Relaxed structures: In0.5625Al0.4375As0.4375Sb0.5625/Al0.0625Ga0.9375Sb on GaSb(001)

Each layer is strained to the substrate's lattice, and an alloy is one quasirandom cell.

Bulk In0.5625Al0.4375As0.4375Sb0.5625, strained in its (001) plane (7 Al, 7 As, 9 In and 9 Sb atoms), relaxed in r2SCAN+rVV10:
32
Lattice="8.6394 0 0 0 8.6394 0 0 0 12.4006" pbc="T T T"
In 8.606 4.181 0.571
Al 0.093 0.124 0.695
In 4.369 4.284 0.726
Al 4.216 0.048 0.831
As 2.108 0.04 2.142
Sb 6.522 0.114 2.235
Sb 2.118 4.327 2.316
Sb 6.539 4.213 2.44
In 2.097 2.034 3.873
In 2.077 6.648 3.851
Al 6.591 2.095 3.988
In 6.562 6.543 3.962
As 8.587 2.108 5.406
Sb 4.396 2.019 5.472
As 0.04 6.521 5.506
Sb 4.281 6.607 5.595
In 0.047 4.285 6.923
In 8.622 0.025 7.027
In 4.235 4.258 7.103
Al 4.33 0.054 7.223
As 2.203 0.119 8.501
As 6.433 0.036 8.578
As 2.085 4.18 8.603
Sb 6.519 4.307 8.709
In 2.158 6.497 9.921
Al 2.06 2.107 9.984
Al 6.477 6.653 10.003
Al 6.58 2.001 10.098
As 0.036 1.997 11.456
Sb 4.286 2.044 11.489
Sb 4.383 6.601 11.605
Sb 8.574 6.601 11.576

A superlattice of the two layers (12 Al, 10 As, 22 Ga, 14 In and 38 Sb atoms), relaxed in r2SCAN:
96
Lattice="8.6394 0 0 0 8.6394 0 0 0 36.9584" pbc="T T T"
Al 0.091 0.005 0.735
In 4.358 4.307 0.725
In 8.614 4.31 0.678
Al 4.229 0.011 0.788
As 2.135 8.638 2.139
Sb 6.509 0.065 2.238
Sb 2.149 4.339 2.37
Sb 6.506 4.241 2.471
In 2.097 2.009 3.865
In 2.111 6.65 3.898
Al 6.59 2.081 3.963
In 6.539 6.544 4.02
As 8.582 2.098 5.393
Sb 4.402 1.999 5.463
As 0.045 6.52 5.518
Sb 4.282 6.604 5.659
In 0.041 4.275 6.924
In 8.622 0.026 7.032
In 4.235 4.229 7.111
Al 4.331 0.064 7.244
As 2.203 0.122 8.507
As 6.432 0.04 8.582
As 2.082 4.174 8.604
Sb 6.517 4.302 8.717
In 2.164 6.496 9.923
Al 2.062 2.106 9.981
Al 6.471 6.658 10.002
Al 6.576 1.997 10.099
As 0.037 1.985 11.433
Sb 4.283 2.043 11.49
Sb 4.385 6.606 11.615
Sb 8.571 6.614 11.564
In 8.597 4.173 12.914
Al 0.096 0.134 13.089
In 4.376 4.281 13.13
Al 4.205 0.056 13.24
As 2.096 0.053 14.558
Sb 6.527 0.143 14.626
Sb 2.09 4.323 14.664
Sb 6.568 4.197 14.81
In 2.032 6.619 16.218
In 2.062 2.072 16.273
In 6.609 6.542 16.291
Al 6.612 2.11 16.399
Sb 4.384 2.12 17.847
As 8.585 2.129 17.876
As 0.021 6.519 17.925
Sb 4.302 6.522 17.856
Al 8.627 0.011 19.227
Ga 0.002 4.318 19.207
Ga 4.308 4.318 19.307
Ga 4.326 0.004 19.405
Sb 2.121 0.015 20.824
Sb 2.133 4.31 20.793
Sb 6.498 4.329 20.786
Sb 6.515 8.638 20.846
Ga 2.136 2.168 22.345
Ga 6.502 2.177 22.334
Ga 2.134 6.478 22.319
Ga 6.504 6.47 22.344
Sb 4.321 2.168 23.834
Sb 4.314 6.476 23.829
Sb 8.637 2.168 23.885
Sb 0.006 6.474 23.882
Ga 0.001 0.001 25.399
Ga 4.319 0.001 25.359
Ga 0.001 4.321 25.403
Ga 4.318 4.322 25.357
Sb 2.169 0.001 26.912
Sb 6.47 0 26.907
Sb 2.173 4.319 26.896
Sb 6.467 4.32 26.894
Ga 2.169 2.173 28.429
Ga 6.473 2.17 28.424
Ga 2.169 6.467 28.426
Ga 6.473 6.47 28.422
Sb 0 2.183 29.946
Sb 8.638 6.458 29.941
Sb 4.323 2.173 29.96
Sb 4.324 6.466 29.953
Ga 4.33 4.323 31.506
Ga 8.632 4.323 31.509
Al 0.007 8.638 31.451
Ga 4.318 8.636 31.45
Sb 6.47 0.001 32.962
Sb 2.167 4.328 33.027
Sb 2.175 8.633 32.975
Sb 6.476 4.321 33.063
Ga 2.173 2.141 34.509
Ga 6.47 2.112 34.541
Ga 2.178 6.502 34.541
Ga 6.47 6.531 34.54
Sb 0.017 2.061 36.024
Sb 0.004 6.576 36.04
Sb 4.306 2.061 36.06
Sb 4.325 6.577 36.085
